Relaxed crystal structures

Ca2Pd(PO4)2 (C2/m), relaxed in r2SCAN:
{"group": "C2/m", "cell": {"a": 11.203, "b": 5.095, "c": 6.298, "beta": 107.99}, "sites": [["Ca", "4i", 0.3349, 0, 0.2786], ["Pd", "2a", 0, 0, 0], ["P", "4i", 0.3465, 0, 0.7756], ["O", "4i", 0.2147, 0, 0.6108], ["O", "4i", 0.4478, 0, 0.6629], ["O", "8j", 0.1425, 0.258, 0.0656]]}

Ca2Ag(PO4)2 (P-1), relaxed in r2SCAN:
{"group": "P-1", "cell": {"a": 5.259, "b": 6.095, "c": 6.234, "alpha": 104.6, "beta": 97.13, "gamma": 111.84}, "sites": [["Ag", "1a", 0, 0, 0], ["Ca", "2i", 0.3684, 0.6685, 0.2756], ["P", "2i", 0.3401, 0.6864, 0.7674], ["O", "2i", 0.1104, 0.6873, 0.9035], ["O", "2i", 0.244, 0.4318, 0.5876], ["O", "2i", 0.4034, 0.2818, 0.0494], ["O", "2i", 0.4267, 0.8956, 0.6634]]}

AgZn2(PO4)2 (P21/c), relaxed in r2SCAN:
{"group": "P2_1/n", "cell": {"a": 6.403, "b": 9.707, "c": 4.955, "beta": 91.58}, "sites": [["Zn", "4e", 0.6509, 0.1282, 0.0026], ["Ag", "2d", 0, 0, 0.5], ["P", "4e", 0.153, 0.1803, -0.0031], ["O", "4e", -0.0475, 0.1169, 0.862], ["O", "4e", 0.1227, 0.188, 0.3059], ["O", "4e", 0.1843, 0.3249, 0.8871], ["O", "4e", 0.3391, 0.0835, -0.06]]}

Ba2Ag(PO4)2 (P21/c), relaxed in r2SCAN:
{"group": "P2_1/c", "cell": {"a": 5.767, "b": 8.309, "c": 9.745, "beta": 118.56}, "sites": [["Ba", "4e", 0.3706, 0.5891, 0.1344], ["Ag", "2a", 0, 0, 0], ["P", "4e", 0.0418, 0.2517, 0.2675], ["O", "4e", 0.8564, 0.1763, 0.1044], ["O", "4e", 0.8408, 0.3593, 0.2918], ["O", "4e", 0.2698, 0.3398, 0.2642], ["O", "4e", 0.1504, 0.1248, 0.3983]]}

AgZn2(PO4)2 (I4cm), relaxed in r2SCAN:
{"group": "I4cm", "cell": {"a": 9.21, "c": 8.925}, "sites": [["Ag", "4a", 0, 0, 0], ["Zn", "8c", 0.1155, 0.6155, 0.8902], ["P", "8c", 0.3054, 0.8054, 0.0276], ["O", "8c", 0.3966, 0.8966, 0.9153], ["O", "8c", 0.3448, 0.8448, 0.1849], ["O", "16d", 0.1404, 0.8202, -0.0091]]}

CuZn2(PO4)2 (I4cm), relaxed in r2SCAN:
{"group": "I4cm", "cell": {"a": 8.847, "c": 9.162}, "sites": [["Cu", "4a", 0, 0, 0], ["Zn", "8c", 0.1182, 0.6182, 0.8819], ["P", "8c", 0.305, 0.805, 0.0289], ["O", "8c", 0.3943, 0.8943, 0.9125], ["O", "8c", 0.3489, 0.8489, 0.1804], ["O", "16d", 0.1328, 0.825, 0.9958]]}

AgMg2(PO4)2 (I4cm), relaxed in r2SCAN:
{"group": "I4cm", "cell": {"a": 9.189, "c": 8.97}, "sites": [["Ag", "4a", 0, 0, 0], ["Mg", "8c", 0.1165, 0.6165, 0.8917], ["P", "8c", 0.3051, 0.8051, 0.0297], ["O", "8c", 0.3974, 0.8974, 0.9212], ["O", "8c", 0.3426, 0.8426, 0.1874], ["O", "16d", 0.1398, 0.8191, 0.992]]}

AgMg2(PO4)2 (I4cm), relaxed in HSE06:
{"group": "I4cm", "cell": {"a": 9.184, "c": 9.005}, "sites": [["Ag", "4a", 0, 0, 0], ["Mg", "8c", 0.1172, 0.6172, 0.8916], ["P", "8c", 0.3054, 0.8054, 0.0302], ["O", "8c", 0.3982, 0.8982, 0.9235], ["O", "8c", 0.3417, 0.8417, 0.1877], ["O", "16d", 0.1408, 0.8205, 0.9918]]}

AgCd2(PO4)2 (I4cm), relaxed in r2SCAN:
{"group": "I4cm", "cell": {"a": 9.448, "c": 9.825}, "sites": [["Ag", "4a", 0, 0, 0], ["Cd", "8c", 0.1225, 0.6225, 0.8676], ["P", "8c", 0.3101, 0.8101, 0.0155], ["O", "8c", 0.3902, 0.8902, 0.9019], ["O", "8c", 0.3571, 0.8571, 0.1538], ["O", "16d", 0.1474, 0.8275, 0.9897]]}

AgMg2(PO4)2 (P21/c), relaxed in r2SCAN:
{"group": "P2_1/n", "cell": {"a": 6.439, "b": 9.764, "c": 4.9, "beta": 91.54}, "sites": [["Mg", "4e", 0.6496, 0.1256, -0.0051], ["Ag", "2d", 0, 0, 0.5], ["P", "4e", 0.1526, 0.1792, 0.9976], ["O", "4e", 0.9518, 0.1165, 0.8645], ["O", "4e", 0.1217, 0.188, 0.3097], ["O", "4e", 0.1826, 0.3222, 0.8839], ["O", "4e", 0.338, 0.083, 0.9448]]}

AgMg2(PO4)2 (P-1), relaxed in r2SCAN:
{"group": "P-1", "cell": {"a": 5.038, "b": 5.361, "c": 6.422, "alpha": 72.48, "beta": 86.15, "gamma": 66.99}, "sites": [["Ag", "1a", 0, 0, 0], ["Mg", "2i", 0.291, 0.2442, 0.3113], ["P", "2i", 0.3532, 0.3646, 0.7691], ["O", "2i", 0.1288, 0.6568, 0.6578], ["O", "2i", 0.2521, 0.2366, 0.9958], ["O", "2i", 0.3581, 0.611, 0.1905], ["O", "2i", 0.4053, 0.1592, 0.6321]]}

AgMg2(PO4)2 (P21/c), relaxed in r2SCAN:
{"group": "P2_1/c", "cell": {"a": 5.976, "b": 4.874, "c": 10.376, "beta": 88.83}, "sites": [["Ag", "2a", 0, 0, 0], ["Mg", "4e", 0.2561, 1.0171, 0.2789], ["P", "4e", 0.251, 0.4546, 0.109], ["O", "4e", 0.2528, 0.7702, 0.1103], ["O", "4e", 0.2256, 0.1533, 0.4689], ["O", "4e", 0.0542, 0.3304, 0.1895], ["O", "4e", 0.4567, 0.333, 0.1735]]}
